Relaxed surfaces of ZnZrO3 (R-3)

Miller indices refer to the conventional cell with roughly a = 5.3 Å, c = 14.2 Å. A slab's termination, or an adsorbate's site, needn't be the most stable one. Unless it was free, the lattice is the bulk crystal's, which may come from another functional.

A (0001) slab (18 O, 6 Zn and 6 Zr atoms), relaxed in r2SCAN:
30
Lattice="5.3645 0 0 -2.6823 4.6458 0 0 0 28.2444" pbc="T T F"
Zn 0 0 8.133
O 1.866 0.091 8.32
O 4.353 1.57 8.32
O 1.829 2.985 8.32
Zr 0 3.097 9.155
Zr 2.682 1.549 9.669
O 0.844 1.682 10.587
O -1.648 3.073 10.587
O 0.803 4.536 10.587
Zn 0 0 11.438
Zn 0 3.097 12.185
O 1.613 0.002 12.988
O 4.556 1.396 12.988
O 1.878 3.248 12.988
Zr 2.682 1.549 13.758
Zr 0 0 14.486
O 3.491 0.153 15.256
O 1.07 1.546 15.256
O 3.487 2.946 15.256
Zn 0 3.097 16.06
Zn 2.682 1.549 16.807
O -0.803 1.658 17.658
O 1.648 3.121 17.658
O -0.844 4.512 17.658
Zr 0 0 18.575
Zr 0 3.097 19.089
O 0.817 1.457 19.924
O -1.829 3.21 19.924
O 1.012 4.624 19.924
Zn 2.682 1.549 20.111

A (10-17) slab (36 O, 12 Zn and 12 Zr atoms), relaxed in r2SCAN with the first 24 atoms held:
60
Lattice="5.3645 0 0 -2.6823 11.8063 0 0 0 26.9057" pbc="T T F"
O 1.859 0.613 11.497
Zn 0 10.54 11.558
O 3.506 6.927 11.728
Zn 2.682 8.807 11.667
O 4.303 1.881 12.044
Zr 2.682 5.062 12.528
Zr 0 6.744 12.537
O 0.797 8.616 12.456
O 1.885 3.191 12.609
O -1.621 9.925 13.022
O -0.824 4.879 13.337
Zn 0 3 13.398
Zn 2.682 1.266 13.508
O 0.824 11.193 13.568
O 1.621 6.146 13.884
O 0.797 1.075 14.297
O -0.797 7.456 14.449
Zr 0 9.328 14.368
Zr 2.682 11.01 14.378
O 3.744 2.385 14.862
Zn 2.682 7.265 15.239
O 1.859 9.145 15.178
Zn 0 5.532 15.348
O 0.824 3.652 15.409
O -1.487 8.812 7.581
O 0.9 10.058 8.044
Zn 0.064 11.666 8.569
Zr -0.055 8.184 8.794
Zr 2.743 9.855 8.782
O -1.812 11.74 8.815
O -0.615 6.252 9.008
O 3.661 1.327 9.367
O 1.912 7.969 9.501
Zn 2.955 6.361 9.831
O 0.794 2.773 9.956
Zn -0.032 4.567 9.959
O -0.997 9.252 10.219
O 3.4 4.392 10.549
Zr -0.019 0.807 10.561
Zr 2.647 2.475 10.71
O 1.898 10.687 10.745
O 1.079 5.669 11.215
O -1.079 10.403 15.69
Zr 0.035 1.79 16.196
O 3.467 5.384 16.161
Zr 2.702 3.459 16.345
O 1.965 11.68 16.357
O 0.997 6.82 16.687
Zn 0.032 11.505 16.947
O 1.889 1.492 16.95
Zn 2.409 9.711 17.075
O 3.452 8.103 17.405
O 4.386 2.938 17.538
O 0.615 9.82 17.897
O 1.812 4.332 18.091
Zr 2.622 6.217 18.123
Zr 0.055 7.888 18.112
Zn -0.064 4.406 18.337
O -0.9 6.014 18.862
O 1.487 7.26 19.325
